Relaxed structures from a DFT study of a free-standing (110) film of 8 cation layers cut from polar orthorhombic (Pca21) ZrO2; polar axis c, bare

They can include metastable forms, forms that only their symmetry keeps from distorting, and reference structures, such as a clean host or a free molecule. Many lattices were held, and may come from another functional. Learned potentials proposed many of the starting structures, and made any amorphous part.

A film (32 O and 16 Zr atoms), relaxed in r2SCAN+rVV10:
48
Lattice="5.0847 0 0 0 7.3097 0 0 0 27.1" pbc="T T F"
O 2.89 0.877 7.016
O 0.036 5.27 6.985
O 2.489 5.385 7.183
Zr 1.227 3.682 7.421
O 0.387 1.767 7.524
Zr 1.322 7.061 7.453
O 3.034 3.279 8.327
Zr 3.793 5.258 8.75
Zr 3.769 1.434 8.773
O 5.062 6.952 9.084
O 0.492 4.073 9.199
O 2.499 7.024 9.208
O 5.067 1.783 10.588
O 3.079 4.667 10.626
O 2.521 1.891 10.725
Zr 1.224 0.075 10.9
Zr 1.268 3.555 11.054
O 0.542 5.544 11.484
O 3.088 7.06 11.947
Zr 3.792 1.712 12.428
Zr 3.788 5.248 12.547
O 5.071 3.394 12.736
O 0.541 0.637 12.818
O 2.529 3.521 12.844
O 3.083 1.153 14.28
O 5.071 5.579 14.253
O 2.528 5.706 14.361
Zr 1.246 3.851 14.55
Zr 1.251 0.078 14.67
O 0.545 2.039 15.149
O 3.085 3.555 15.612
Zr 3.81 5.545 16.042
Zr 3.767 1.714 16.199
O 5.063 7.208 16.372
O 2.525 0.007 16.511
O 0.537 4.433 16.471
O 5.042 2.077 17.889
O 3.034 5.026 17.898
O 2.52 2.149 18.015
Zr 1.227 0.357 18.325
Zr 1.252 3.842 18.346
O 0.492 5.821 18.768
O 2.935 0.023 19.57
Zr 3.865 2.04 19.646
Zr 3.77 5.417 19.676
O 5.033 3.715 19.913
O 0.351 0.916 20.082
O 2.581 3.83 20.115
